Relaxed crystal structures

AgZn6Al17O32 (P-42m), relaxed in r2SCAN:
{"group": "P-42m", "cell": {"a": 8.118, "c": 8.083}, "sites": [["Ag", "1a", 0, 0, 0], ["Al", "1d", 0.5, 0.5, 0], ["Zn", "2f", 0.5, 0, 0.5], ["Zn", "4n", 0.2478, 0.2478, 0.2494], ["Al", "4n", 0.6233, 0.6233, 0.6233], ["Al", "4n", 0.1274, 0.1274, 0.6247], ["Al", "8o", 0.1255, 0.6225, 0.126], ["O", "4n", 0.3894, 0.3894, 0.3881], ["O", "4n", 0.8895, 0.8895, 0.3894], ["O", "8o", 0.889, 0.39, 0.889], ["O", "4n", 0.8447, 0.8447, 0.8509], ["O", "4n", 0.374, 0.374, 0.8692], ["O", "8o", 0.3663, 0.856, 0.3623]]}

LiZnTaO4 (Imma), relaxed in r2SCAN:
{"group": "Imma", "cell": {"a": 5.857, "b": 6.156, "c": 8.514}, "sites": [["Ta", "4a", 0, 0, 0], ["Li", "4d", 0.25, 0.25, 0.75], ["Zn", "4e", 0, 0.25, 0.356], ["O", "8h", 0, 0.9925, 0.2262], ["O", "8i", 0.2263, 0.25, -0.0002]]}

Li2Zn6Al15TaO32 (R-3m), relaxed in r2SCAN:
{"group": "R-3m", "cell": {"a": 5.733, "c": 56.677}, "sites": [["Ta", "3a", 0, 0, 0], ["Al", "3b", 0, 0, 0.5], ["Al", "6c", 0, 0, 0.2462], ["Al", "18h", 0.8307, 0.1693, 0.0453], ["Al", "18h", 0.5012, 0.4988, 0.1257], ["Zn", "6c", 0, 0, 0.342], ["Zn", "6c", 0, 0, 0.4093], ["Zn", "6c", 0, 0, 0.156], ["Li", "6c", 0, 0, 0.098], ["O", "6c", 0, 0, 0.3079], ["O", "6c", 0, 0, 0.0582], ["O", "6c", 0, 0, 0.4421], ["O", "6c", 0, 0, 0.1904], ["O", "18h", 0.1531, 0.8469, 0.0224], ["O", "18h", 0.8155, 0.1845, 0.106], ["O", "18h", 0.5168, 0.4832, 0.062], ["O", "18h", 0.1859, 0.8141, 0.1449]]}

ZnTa2O6 (Pbcn), relaxed in r2SCAN:
{"group": "Pbcn", "cell": {"a": 14.18, "b": 5.734, "c": 5.034}, "sites": [["Zn", "4c", 0, 0.1643, 0.25], ["Ta", "8d", 0.16, 0.3221, 0.7588], ["O", "8d", 0.0963, 0.3958, 0.4301], ["O", "8d", 0.0796, 0.1171, 0.9135], ["O", "8d", 0.2556, 0.1249, 0.5841]]}

ZnTa2O6 (Pbcn), relaxed in r2SCAN:
{"group": "Pbcn", "cell": {"a": 4.696, "b": 5.622, "c": 15.479}, "sites": [["Zn", "4c", 0, 0.8286, 0.25], ["Ta", "8d", 0.9876, 0.171, 0.0906], ["O", "8d", 0.2572, 0.3963, 0.1297], ["O", "8d", 0.2789, 0.3776, 0.4721], ["O", "8d", 0.2776, 0.381, 0.8107]]}
